Relaxed surfaces of InHgNa2 (F-43m)

Miller indices refer to the conventional cell with roughly a = 7.3 Å. A slab's termination, or an adsorbate's site, needn't be the most stable one. Unless it was free, the lattice is the bulk crystal's, which may come from another functional.

A (111) slab (2 Hg, 2 In and 4 Na atoms), relaxed in RPBE with the first 4 atoms held:
8
Lattice="5.3686 0 0 -2.6843 4.6493 0 0 0 22.491" pbc="T T F"
In 0 0 9.602
Na 0 3.1 10.698
Na 2.684 1.55 11.793
Hg 0 0 12.889
Na 0 3.1 7.462
Hg 2.684 1.55 8.628
In 0 3.1 13.901
Na 2.684 1.55 15.191

A (111) slab (2 Hg, 2 In and 4 Na atoms), relaxed in RPBE with the first 4 atoms held:
8
Lattice="5.3686 0 0 -2.6843 4.6493 0 0 0 22.491" pbc="T T F"
Na 0 3.1 6.212
Hg 2.684 1.55 7.378
In 0 0 8.352
Na 0 3.1 9.448
Na 2.684 1.55 10.807
Hg 0 0 12.226
In 0 3.1 12.776
Na 2.684 1.55 14.177

A (111) slab (2 Hg, 2 In and 4 Na atoms), relaxed in RPBE with the first 4 atoms held:
8
Lattice="5.3686 0 0 -2.6843 4.6493 0 0 0 22.491" pbc="T T F"
Na 2.684 1.55 6.05
In 0 3.1 7.34
Hg 0 0 8.352
Na 2.684 1.55 9.448
Na 0 3.1 10.726
In 0 0 12.172
Hg 2.684 1.55 12.742
Na 0 3.1 14.045

A (111) slab with O added as an adsorbate (2 Hg, 2 In, 4 Na and 1 O atoms), relaxed in RPBE with the first 4 atoms held:
9
Lattice="5.3686 0 0 -2.6843 4.6493 0 0 0 22.491" pbc="T T F"
Na 2.684 1.55 6.05
In 0 3.1 7.34
Hg 0 0 8.352
Na 2.684 1.55 9.448
Na -0.348 3.057 10.506
O 3.796 1.557 11.624
In 2.216 4.419 11.674
Hg 1.76 1.288 13.239
Na -0.944 2.729 13.576

A (111) slab with O added as an adsorbate (2 Hg, 2 In, 4 Na and 1 O atoms), relaxed in RPBE with the first 4 atoms held:
9
Lattice="5.3686 0 0 -2.6843 4.6493 0 0 0 22.491" pbc="T T F"
Na 0 3.1 6.212
Hg 2.684 1.55 7.378
In 0 0 8.352
Na 0 3.1 9.448
Na 2.684 1.55 10.877
Hg 0 0 11.611
In 0 3.1 12.788
O 0 3.1 14.794
Na 2.684 1.55 14.951

A (111) slab (2 Hg, 2 In and 4 Na atoms), relaxed in RPBE with the first 4 atoms held:
8
Lattice="5.3686 0 0 -2.6843 4.6493 0 0 0 22.491" pbc="T T F"
Na 2.684 1.55 6.05
In 0 3.1 7.34
Hg 0 0 8.352
Na 2.684 1.55 9.448
Na 0 3.101 10.713
In 5.363 0 12.068
Hg 2.676 1.549 12.942
Na -0.009 3.099 14.087

A (111) slab with CO added as an adsorbate (1 C, 2 Hg, 2 In, 4 Na and 1 O atoms), relaxed in RPBE with the first 4 atoms held:
10
Lattice="5.3686 0 0 -2.6843 4.6493 0 0 0 22.491" pbc="T T F"
Na 2.684 1.55 6.05
In 0 3.1 7.34
Hg 0 0 8.352
Na 2.684 1.55 9.448
Na 0.002 3.1 10.749
In 0.002 0 12.098
Hg 2.687 1.549 12.915
Na 0.005 3.099 14.186
C -0.019 3.084 16.848
O -0.033 3.073 17.992

A (111) slab with CO added as an adsorbate (1 C, 2 Hg, 2 In, 4 Na and 1 O atoms), relaxed in RPBE with the first 4 atoms held:
10
Lattice="5.3686 0 0 -2.6843 4.6493 0 0 0 22.491" pbc="T T F"
Na 0 3.1 6.212
Hg 2.684 1.55 7.378
In 0 0 8.352
Na 0 3.1 9.448
Na 2.688 1.548 10.818
Hg 5.364 0.003 11.874
In 0.004 3.097 12.869
Na 2.691 1.546 14.321
C 2.592 1.603 16.977
O 2.528 1.64 18.119

A (111) slab (2 Hg, 2 In and 4 Na atoms), relaxed in RPBE with the first 4 atoms held:
8
Lattice="5.3686 0 0 -2.6843 4.6493 0 0 0 22.491" pbc="T T F"
Na 0 3.1 6.212
Hg 2.684 1.55 7.378
In 0 0 8.352
Na 0 3.1 9.448
Na 2.684 1.55 10.789
Hg 0 0 11.823
In 0 3.103 12.886
Na 2.684 1.535 14.253
